Relaxed surfaces of Bi2Ge3Se6 (C2/m)

Miller indices refer to the conventional cell with roughly a = 14.5 Å, b = 4.0 Å, c = 22.1 Å, beta = 111.5°. A slab's termination, or an adsorbate's site, needn't be the most stable one. Unless it was free, the lattice is the bulk crystal's, which may come from another functional.

A (001) slab (4 Bi, 6 Ge and 12 Se atoms), relaxed in r2SCAN+D4:
22
Lattice="3.9982 0 0 -1.9991 7.239 0 0 0 35.4631" pbc="T T F"
Se -0.003 3.071 7.559
Bi 1.996 1.763 8.785
Se 1.995 3.363 10.99
Se -0.003 0.152 11.169
Ge -0.004 2.372 12.356
Ge -0.002 6.232 12.436
Se 1.998 0.6 14.364
Se 1.998 4.655 14.417
Ge 1.998 6.751 15.773
Bi 0 3.24 15.958
Se 0 5.308 17.693
Se 1.999 1.953 17.77
Bi 2 4.021 19.505
Ge 0.001 0.51 19.69
Se 0.001 2.606 21.046
Se 0.001 6.661 21.099
Ge 2.002 1.029 23.027
Ge 2.003 4.889 23.107
Se 2.002 7.109 24.294
Se 0.004 3.898 24.473
Bi 0.003 5.498 26.678
Se 2.002 4.19 27.904

A (51-5) slab (20 Bi, 30 Ge and 60 Se atoms), relaxed in r2SCAN+D4 with the first 52 atoms held:
110
Lattice="12.3415 0 0 4.2525 21.0013 0 0 0 28.2597" pbc="T T F"
Bi 4.53 20.357 11.512
Ge 11.861 7.038 11.733
Se 8.995 4.744 11.83
Se 9.757 8.575 11.81
Se 6.226 15.049 11.947
Se 6.988 18.881 11.926
Ge 4.122 16.586 12.023
Bi 11.453 3.267 12.245
Ge 9.491 17.068 12.505
Se 1.484 1.499 12.623
Se 11.802 15.798 12.648
Se 2.276 5.05 12.728
Ge 4.526 3.608 12.834
Se 3.709 11.662 12.863
Bi 13.997 13.496 12.926
Bi 11.089 10.784 13.082
Se 9.036 12.618 13.145
Ge 8.218 20.671 13.174
Se 10.468 19.23 13.28
Se 7.008 1.779 13.385
Se 13.284 8.482 13.36
Ge 3.253 7.212 13.504
Bi 9.381 0.011 13.763
Ge 8.622 7.694 13.985
Se 5.757 5.399 14.082
Se 6.518 9.231 14.061
Se 15.33 15.704 14.199
Se 16.091 19.536 14.178
Ge 13.226 17.241 14.275
Bi 8.214 3.923 14.496
Ge 6.253 17.723 14.756
Se 10.588 2.155 14.874
Se 8.564 16.453 14.9
Se 11.38 5.705 14.98
Ge 1.288 4.264 15.085
Se 12.812 12.317 15.114
Bi 10.759 14.152 15.177
Bi 7.85 11.439 15.334
Ge 0.727 0.326 15.426
Se 5.797 13.274 15.397
Se 7.23 19.886 15.532
Se 3.77 2.435 15.637
Se 10.046 9.138 15.612
Ge 12.357 7.868 15.755
Bi 6.143 0.667 16.015
Ge 5.384 8.35 16.237
Se 2.519 6.055 16.334
Se 3.28 9.887 16.313
Se 12.853 20.192 16.429
Se 12.091 16.36 16.45
Ge 9.987 17.897 16.526
Bi 4.976 4.579 16.748
Se 4.112 7.516 7.85
Ge 5.873 5.733 8.025
Bi 5.355 10.101 8.136
Se 8.697 3.695 8.328
Se 3.028 11.35 8.495
Ge 10.9 2.137 8.676
Se 1.118 0.346 8.896
Se 7.503 7.247 9.068
Ge 9.601 5.722 9.428
Bi 8.085 19.538 9.451
Se 12.24 3.974 9.593
Se 12.983 7.935 9.63
Se 10.366 18.128 9.644
Ge 2.682 6.448 9.72
Bi 2.436 2.298 10.1
Se 4.836 0.858 10.232
Se 6.657 10.85 10.301
Se 5.48 4.504 10.446
Ge 12.937 16.533 10.388
Ge 7.63 2.96 10.536
Se 15.058 15.198 10.451
Bi 14.398 10.211 10.811
Bi 4.933 13.015 10.76
Se 12.283 11.946 10.873
Ge 11.553 19.876 10.937
Se 10.219 1.156 11.066
Se 4.143 7.875 11.245
Se 13.776 18.693 11.204
Ge 6.445 6.705 11.399
Ge 15.403 18.23 16.861
Se 5.363 17.061 17.015
Se 8.072 6.243 17.055
Se 7.376 2.778 17.193
Ge 10.295 5.059 17.323
Se 9.565 12.989 17.387
Bi 7.45 14.724 17.449
Bi 4.574 11.921 17.499
Ge 9.965 0.974 17.723
Se 6.79 9.738 17.808
Se 16.368 20.432 17.814
Ge 8.911 8.403 17.872
Se 12.759 3.076 18.027
Se 15.191 14.085 17.959
Bi 2.818 1.636 18.159
Ge 6.824 18.488 18.539
Se 11.482 6.807 18.615
Se 8.865 17 18.63
Se 9.608 20.962 18.667
Bi 1.421 5.397 18.809
Ge 12.247 19.213 18.832
Se 14.345 17.688 19.192
Se 4.136 3.589 19.364
Ge 6.696 1.797 19.583
Se 6.479 13.585 19.765
Se 8.899 0.239 19.932
Bi 4.151 14.835 20.124
Ge 15.975 19.202 20.234
Se 5.395 17.42 20.41
